Relaxed structures from a DFT study of atomic H adsorbed on Ru(0001) precovered with 11.8 Si per nm²

They can include metastable forms and reference structures, such as a clean host or a free molecule. Learned potentials proposed many of the starting structures, and made any amorphous part.

A slab (Ru64Si12), relaxed in rev-vdW-DF2 with the first 32 atoms held:
76
Lattice="10.8425 0 0 -5.4212 9.3898 0 0 0 22.5" pbc="T T F"
Ru 0 1.565 6
Ru 2.711 1.565 6
Ru 5.421 1.565 6
Ru 8.132 1.565 6
Ru -1.355 3.912 6
Ru 1.355 3.912 6
Ru 4.066 3.912 6
Ru 6.777 3.912 6
Ru -2.711 6.26 6
Ru 0 6.26 6
Ru 2.711 6.26 6
Ru 5.421 6.26 6
Ru -4.066 8.607 6
Ru -1.355 8.607 6
Ru 1.355 8.607 6
Ru 4.066 8.607 6
Ru 1.355 0.783 8.138
Ru 4.066 0.783 8.138
Ru 6.777 0.783 8.138
Ru 9.487 0.783 8.138
Ru 0 3.13 8.138
Ru 2.711 3.13 8.138
Ru 5.421 3.13 8.138
Ru 8.132 3.13 8.138
Ru -1.355 5.477 8.138
Ru 1.355 5.477 8.138
Ru 4.066 5.477 8.138
Ru 6.777 5.477 8.138
Ru -2.711 7.825 8.138
Ru 0 7.825 8.138
Ru 2.711 7.825 8.138
Ru 5.421 7.825 8.138
Ru 2.708 1.562 10.246
Ru 8.122 1.556 10.205
Ru 1.346 3.904 10.206
Ru 6.774 3.91 10.247
Ru -0.003 6.257 10.246
Ru 5.412 6.251 10.205
Ru -1.364 8.599 10.206
Ru 4.063 8.605 10.247
Ru 0.02 1.549 10.266
Ru 5.423 1.584 10.268
Ru -1.354 3.931 10.267
Ru 4.087 3.897 10.267
Ru -2.69 6.244 10.266
Ru 2.712 6.279 10.268
Ru -4.064 8.626 10.267
Ru 1.376 8.592 10.266
Ru 4.072 0.754 12.343
Ru 6.793 0.79 12.347
Ru 9.466 0.807 12.347
Ru 0.016 3.138 12.345
Ru 8.138 3.1 12.344
Ru 2.69 3.154 12.346
Ru 1.36 5.449 12.344
Ru 4.082 5.485 12.347
Ru 6.756 5.502 12.346
Ru -2.695 7.833 12.345
Ru -0.021 7.848 12.346
Ru 5.427 7.796 12.344
Ru 1.381 0.802 12.692
Ru 5.448 3.15 12.696
Ru -1.33 5.497 12.691
Ru 2.736 7.845 12.697
Si 5.381 1.346 14.334
Si -0.208 1.631 14.345
Si 2.912 1.672 14.345
Si -1.392 3.696 14.335
Si 3.856 3.978 14.346
Si 6.982 4.023 14.344
Si 2.668 6.04 14.334
Si -2.917 6.327 14.346
Si 0.198 6.365 14.347
Si -4.105 8.391 14.334
Si 1.143 8.671 14.346
Si 4.269 8.717 14.346

A slab (Ru64Si12), relaxed in rev-vdW-DF2 with the first 32 atoms held:
76
Lattice="10.8425 0 0 -5.4212 9.3898 0 0 0 22.5" pbc="T T F"
Ru 0 1.565 6
Ru 2.711 1.565 6
Ru 5.421 1.565 6
Ru 8.132 1.565 6
Ru -1.355 3.912 6
Ru 1.355 3.912 6
Ru 4.066 3.912 6
Ru 6.777 3.912 6
Ru -2.711 6.26 6
Ru 0 6.26 6
Ru 2.711 6.26 6
Ru 5.421 6.26 6
Ru -4.066 8.607 6
Ru -1.355 8.607 6
Ru 1.355 8.607 6
Ru 4.066 8.607 6
Ru 1.355 0.783 8.138
Ru 4.066 0.783 8.138
Ru 6.777 0.783 8.138
Ru 9.487 0.783 8.138
Ru 0 3.13 8.138
Ru 2.711 3.13 8.138
Ru 5.421 3.13 8.138
Ru 8.132 3.13 8.138
Ru -1.355 5.477 8.138
Ru 1.355 5.477 8.138
Ru 4.066 5.477 8.138
Ru 6.777 5.477 8.138
Ru -2.711 7.825 8.138
Ru 0 7.825 8.138
Ru 2.711 7.825 8.138
Ru 5.421 7.825 8.138
Ru 2.701 1.558 10.24
Ru 8.133 1.565 10.216
Ru 1.342 3.902 10.205
Ru 6.776 3.91 10.25
Ru 2.708 6.247 10.248
Ru 5.426 6.254 10.212
Ru -1.369 8.598 10.205
Ru 1.347 8.604 10.245
Ru 4.077 8.61 10.233
Ru 0.018 1.545 10.279
Ru 5.419 1.589 10.253
Ru -1.351 3.937 10.279
Ru 4.088 3.889 10.252
Ru -2.681 6.247 10.281
Ru -0.003 6.258 10.269
Ru -4.069 8.624 10.278
Ru 4.064 0.761 12.339
Ru 6.79 0.806 12.321
Ru 2.69 3.145 12.338
Ru 4.093 5.48 12.323
Ru 9.45 0.77 12.369
Ru 0.02 3.135 12.364
Ru 8.147 3.112 12.351
Ru 1.407 5.439 12.359
Ru 6.769 5.504 12.353
Ru -2.695 7.84 12.367
Ru 2.698 7.818 12.383
Ru 5.391 7.796 12.369
Ru -0.007 7.895 12.362
Ru 1.36 0.792 12.703
Ru 5.45 3.152 12.733
Ru -1.269 5.534 12.8
Si 5.358 1.311 14.326
Si 2.893 1.667 14.336
Si -1.372 3.668 14.341
Si 3.807 3.98 14.332
Si 7.007 4.04 14.343
Si 0.437 6.511 14.307
Si -4.203 8.391 14.348
Si -0.264 1.546 14.355
Si 2.923 6.208 14.379
Si -2.932 6.359 14.356
Si 3.973 8.521 14.414
Si 1.419 8.811 14.371

A slab (Ru64Si12), relaxed in rev-vdW-DF2 with the first 32 atoms held:
76
Lattice="10.8425 0 0 -5.4212 9.3898 0 0 0 22.5" pbc="T T F"
Ru 0 1.565 6
Ru 2.711 1.565 6
Ru 5.421 1.565 6
Ru 8.132 1.565 6
Ru -1.355 3.912 6
Ru 1.355 3.912 6
Ru 4.066 3.912 6
Ru 6.777 3.912 6
Ru -2.711 6.26 6
Ru 0 6.26 6
Ru 2.711 6.26 6
Ru 5.421 6.26 6
Ru -4.066 8.607 6
Ru -1.355 8.607 6
Ru 1.355 8.607 6
Ru 4.066 8.607 6
Ru 1.355 0.783 8.138
Ru 4.066 0.783 8.138
Ru 6.777 0.783 8.138
Ru 9.487 0.783 8.138
Ru 0 3.13 8.138
Ru 2.711 3.13 8.138
Ru 5.421 3.13 8.138
Ru 8.132 3.13 8.138
Ru -1.355 5.477 8.138
Ru 1.355 5.477 8.138
Ru 4.066 5.477 8.138
Ru 6.777 5.477 8.138
Ru -2.711 7.825 8.138
Ru 0 7.825 8.138
Ru 2.711 7.825 8.138
Ru 5.421 7.825 8.138
Ru 0.003 1.57 10.212
Ru 2.721 1.579 10.235
Ru 5.435 1.559 10.248
Ru 8.123 1.568 10.223
Ru -1.352 3.904 10.24
Ru 1.366 3.901 10.224
Ru 6.776 3.901 10.234
Ru -2.706 6.279 10.21
Ru -0.003 6.274 10.227
Ru 2.72 6.26 10.235
Ru 4.097 8.575 10.249
Ru 4.067 3.915 10.276
Ru 5.402 6.284 10.256
Ru -4.084 8.574 10.251
Ru -1.338 8.589 10.268
Ru 1.349 8.595 10.299
Ru 1.361 0.804 12.3
Ru 4.056 0.789 12.337
Ru 9.482 0.805 12.282
Ru 1.319 5.448 12.312
Ru -1.398 5.463 12.331
Ru 6.811 5.464 12.313
Ru 6.79 0.794 12.423
Ru 0.007 3.092 12.377
Ru 5.43 3.132 12.406
Ru 8.154 3.133 12.409
Ru -2.712 7.831 12.386
Ru 2.725 7.812 12.442
Ru 2.677 3.118 12.456
Ru 4.053 5.47 12.474
Ru -0.017 7.796 12.619
Ru 5.436 7.82 12.88
Si 5.377 1.548 14.303
Si 1.325 2.183 14.325
Si 9.497 2.238 14.306
Si -2.728 4.743 14.307
Si -0.112 5.905 14.309
Si 2.448 6.109 14.325
Si 4.069 3.881 14.411
Si 5.683 5.846 14.376
Si 1.483 8.659 14.432
Si -1.411 8.77 14.366
Si -3.853 8.956 14.358
Si 3.914 9.033 14.374

A slab (Ru64Si12), relaxed in rev-vdW-DF2 with the first 32 atoms held:
76
Lattice="10.8425 0 0 -5.4212 9.3898 0 0 0 22.5" pbc="T T F"
Ru 0 1.565 6
Ru 2.711 1.565 6
Ru 5.421 1.565 6
Ru 8.132 1.565 6
Ru -1.355 3.912 6
Ru 1.355 3.912 6
Ru 4.066 3.912 6
Ru 6.777 3.912 6
Ru -2.711 6.26 6
Ru 0 6.26 6
Ru 2.711 6.26 6
Ru 5.421 6.26 6
Ru -4.066 8.607 6
Ru -1.355 8.607 6
Ru 1.355 8.607 6
Ru 4.066 8.607 6
Ru 1.355 0.783 8.138
Ru 4.066 0.783 8.138
Ru 6.777 0.783 8.138
Ru 9.487 0.783 8.138
Ru 0 3.13 8.138
Ru 2.711 3.13 8.138
Ru 5.421 3.13 8.138
Ru 8.132 3.13 8.138
Ru -1.355 5.477 8.138
Ru 1.355 5.477 8.138
Ru 4.066 5.477 8.138
Ru 6.777 5.477 8.138
Ru -2.711 7.825 8.138
Ru 0 7.825 8.138
Ru 2.711 7.825 8.138
Ru 5.421 7.825 8.138
Ru 2.735 1.55 10.234
Ru 1.331 3.929 10.209
Ru 4.075 3.909 10.196
Ru 6.793 3.926 10.213
Ru 2.708 6.251 10.245
Ru 5.438 6.252 10.23
Ru -4.048 8.596 10.232
Ru -1.353 8.611 10.237
Ru 1.355 8.592 10.249
Ru 4.059 8.627 10.232
Ru -0.009 1.567 10.281
Ru 5.409 1.559 10.253
Ru 8.147 1.565 10.289
Ru -1.351 3.92 10.294
Ru -2.69 6.252 10.295
Ru -0.012 6.254 10.294
Ru 2.702 3.15 12.275
Ru 5.421 3.163 12.321
Ru 5.401 7.833 12.302
Ru 1.368 0.777 12.367
Ru 6.76 0.774 12.391
Ru 0.048 3.123 12.4
Ru 8.08 3.123 12.401
Ru 1.372 5.453 12.391
Ru 4.074 5.466 12.391
Ru 6.763 5.464 12.388
Ru 2.746 7.813 12.351
Ru -2.701 7.856 12.402
Ru -0.009 7.854 12.401
Ru 4.064 0.788 12.49
Ru 9.484 0.761 12.484
Ru -1.357 5.459 12.83
Si 2.607 1.801 14.294
Si 5.485 1.815 14.323
Si 3.975 3.882 14.27
Si 5.349 6.387 14.308
Si -4.277 8.614 14.294
Si 1.562 8.59 14.309
Si 0.162 1.522 14.437
Si 7.949 1.528 14.442
Si -1.36 3.565 14.356
Si 2.797 6.259 14.362
Si -2.948 6.409 14.358
Si 0.241 6.407 14.351

A slab (HRu64Si12), relaxed in rev-vdW-DF2 with the first 32 atoms held:
77
Lattice="10.8425 0 0 -5.4212 9.3898 0 0 0 22.5" pbc="T T F"
Ru 0 1.565 6
Ru 2.711 1.565 6
Ru 5.421 1.565 6
Ru 8.132 1.565 6
Ru -1.355 3.912 6
Ru 1.355 3.912 6
Ru 4.066 3.912 6
Ru 6.777 3.912 6
Ru -2.711 6.26 6
Ru 0 6.26 6
Ru 2.711 6.26 6
Ru 5.421 6.26 6
Ru -4.066 8.607 6
Ru -1.355 8.607 6
Ru 1.355 8.607 6
Ru 4.066 8.607 6
Ru 1.355 0.783 8.138
Ru 4.066 0.783 8.138
Ru 6.777 0.783 8.138
Ru 9.487 0.783 8.138
Ru 0 3.13 8.138
Ru 2.711 3.13 8.138
Ru 5.421 3.13 8.138
Ru 8.132 3.13 8.138
Ru -1.355 5.477 8.138
Ru 1.355 5.477 8.138
Ru 4.066 5.477 8.138
Ru 6.777 5.477 8.138
Ru -2.711 7.825 8.138
Ru 0 7.825 8.138
Ru 2.711 7.825 8.138
Ru 5.421 7.825 8.138
Ru 0.003 1.584 10.207
Ru 2.717 1.561 10.21
Ru 8.129 1.571 10.216
Ru 1.341 3.901 10.207
Ru 6.764 3.924 10.243
Ru 2.749 6.249 10.241
Ru -2.726 6.264 10.243
Ru -0.006 6.259 10.217
Ru 4.094 8.579 10.241
Ru 5.438 1.563 10.259
Ru -1.334 3.9 10.259
Ru 4.088 3.938 10.253
Ru 5.395 6.275 10.297
Ru -4.077 8.575 10.253
Ru -1.345 8.595 10.259
Ru 1.365 8.602 10.294
Ru 1.37 0.82 12.278
Ru 4.061 0.785 12.339
Ru 9.483 0.836 12.271
Ru 2.685 3.099 12.278
Ru 8.136 3.135 12.344
Ru -1.358 5.471 12.345
Ru 1.307 5.454 12.271
Ru 5.415 3.116 12.388
Ru 6.797 5.465 12.441
Ru -2.701 7.838 12.387
Ru 2.724 7.817 12.4
Ru 6.804 0.792 12.453
Ru 0.006 7.796 12.453
Ru 0.03 3.113 12.7
Ru 3.996 5.419 12.828
Ru 5.437 7.914 12.828
Si 5.39 1.507 14.317
Si 1.656 2.174 14.315
Si 9.259 2.218 14.327
Si 3.884 3.496 14.341
Si -2.675 4.674 14.3
Si -0.001 4.958 14.327
Si 2.214 6.217 14.344
Si -1.321 8.662 14.316
Si -3.796 8.973 14.34
Si 3.855 9.059 14.343
Si 5.61 6.15 14.379
Si 1.442 8.558 14.431
H 5.692 6.103 15.874

A slab (HRu64Si12), relaxed in rev-vdW-DF2 with the first 32 atoms held:
77
Lattice="10.8425 0 0 -5.4212 9.3898 0 0 0 22.5" pbc="T T F"
Ru 0 1.565 6
Ru 2.711 1.565 6
Ru 5.421 1.565 6
Ru 8.132 1.565 6
Ru -1.355 3.912 6
Ru 1.355 3.912 6
Ru 4.066 3.912 6
Ru 6.777 3.912 6
Ru -2.711 6.26 6
Ru 0 6.26 6
Ru 2.711 6.26 6
Ru 5.421 6.26 6
Ru -4.066 8.607 6
Ru -1.355 8.607 6
Ru 1.355 8.607 6
Ru 4.066 8.607 6
Ru 1.355 0.783 8.138
Ru 4.066 0.783 8.138
Ru 6.777 0.783 8.138
Ru 9.487 0.783 8.138
Ru 0 3.13 8.138
Ru 2.711 3.13 8.138
Ru 5.421 3.13 8.138
Ru 8.132 3.13 8.138
Ru -1.355 5.477 8.138
Ru 1.355 5.477 8.138
Ru 4.066 5.477 8.138
Ru 6.777 5.477 8.138
Ru -2.711 7.825 8.138
Ru 0 7.825 8.138
Ru 2.711 7.825 8.138
Ru 5.421 7.825 8.138
Ru 0.003 1.574 10.217
Ru 2.721 1.579 10.231
Ru 5.438 1.555 10.242
Ru 8.122 1.564 10.218
Ru -1.352 3.906 10.247
Ru 1.368 3.906 10.235
Ru 6.776 3.9 10.222
Ru -2.701 6.28 10.218
Ru -0.005 6.271 10.241
Ru 2.721 6.259 10.243
Ru 5.4 6.285 10.243
Ru 4.102 8.579 10.241
Ru 4.067 3.913 10.267
Ru -4.082 8.573 10.255
Ru -1.336 8.587 10.27
Ru 1.344 8.595 10.299
Ru 1.362 0.808 12.296
Ru 4.057 0.794 12.328
Ru 9.482 0.808 12.279
Ru 1.335 5.446 12.345
Ru 6.798 5.462 12.287
Ru 6.791 0.793 12.432
Ru 0.006 3.092 12.388
Ru 2.683 3.112 12.45
Ru 5.432 3.127 12.388
Ru 8.141 3.121 12.388
Ru -1.42 5.456 12.384
Ru -2.716 7.838 12.387
Ru 2.735 7.826 12.418
Ru 4.072 5.464 12.465
Ru -0.018 7.815 12.675
Ru 5.44 7.82 12.873
Si -0.063 5.967 14.228
Si 5.377 1.559 14.306
Si 1.323 2.19 14.324
Si 9.47 2.247 14.301
Si 8.046 4.704 14.281
Si 2.573 6.152 14.293
Si 4.091 3.849 14.396
Si 5.695 5.845 14.371
Si 1.513 8.651 14.433
Si -1.438 8.826 14.368
Si -3.87 8.969 14.36
Si 3.928 9.038 14.374
H -0.166 5.893 15.718

A slab (Ru64Si12), relaxed in rev-vdW-DF2 with the first 32 atoms held:
76
Lattice="10.8425 0 0 -5.4212 9.3898 0 0 0 22.5" pbc="T T F"
Ru 0 1.565 6
Ru 2.711 1.565 6
Ru 5.421 1.565 6
Ru 8.132 1.565 6
Ru -1.355 3.912 6
Ru 1.355 3.912 6
Ru 4.066 3.912 6
Ru 6.777 3.912 6
Ru -2.711 6.26 6
Ru 0 6.26 6
Ru 2.711 6.26 6
Ru 5.421 6.26 6
Ru -4.066 8.607 6
Ru -1.355 8.607 6
Ru 1.355 8.607 6
Ru 4.066 8.607 6
Ru 1.355 0.783 8.138
Ru 4.066 0.783 8.138
Ru 6.777 0.783 8.138
Ru 9.487 0.783 8.138
Ru 0 3.13 8.138
Ru 2.711 3.13 8.138
Ru 5.421 3.13 8.138
Ru 8.132 3.13 8.138
Ru -1.355 5.477 8.138
Ru 1.355 5.477 8.138
Ru 4.066 5.477 8.138
Ru 6.777 5.477 8.138
Ru -2.711 7.825 8.138
Ru 0 7.825 8.138
Ru 2.711 7.825 8.138
Ru 5.421 7.825 8.138
Ru 0.007 1.583 10.211
Ru 2.715 1.562 10.218
Ru 8.129 1.576 10.228
Ru 1.343 3.898 10.211
Ru 6.767 3.91 10.221
Ru -2.713 6.269 10.22
Ru -0.011 6.257 10.228
Ru 2.748 6.251 10.239
Ru 4.093 8.579 10.239
Ru 5.439 1.559 10.256
Ru -1.335 3.901 10.271
Ru 4.087 3.939 10.256
Ru 5.379 6.284 10.279
Ru -4.078 8.576 10.256
Ru -1.341 8.595 10.256
Ru 1.367 8.601 10.301
Ru 1.371 0.815 12.291
Ru 4.065 0.783 12.34
Ru 9.49 0.832 12.276
Ru 2.69 3.1 12.29
Ru 1.315 5.45 12.276
Ru 6.78 5.476 12.318
Ru 5.421 3.115 12.385
Ru 8.12 3.143 12.375
Ru -1.372 5.481 12.375
Ru -2.698 7.833 12.385
Ru 2.737 7.81 12.409
Ru 6.807 0.789 12.463
Ru 0.009 7.795 12.463
Ru 0.026 3.115 12.712
Ru 4.036 5.427 12.851
Ru 5.449 7.876 12.851
Si 5.391 1.506 14.319
Si 1.663 2.17 14.323
Si 9.251 2.215 14.336
Si 8.037 4.75 14.293
Si -0.003 4.966 14.336
Si 2.223 6.215 14.344
Si -1.319 8.661 14.318
Si -3.786 8.945 14.35
Si 3.861 9.053 14.344
Si 3.912 3.501 14.35
Si 5.808 6.036 14.426
Si 1.444 8.557 14.436
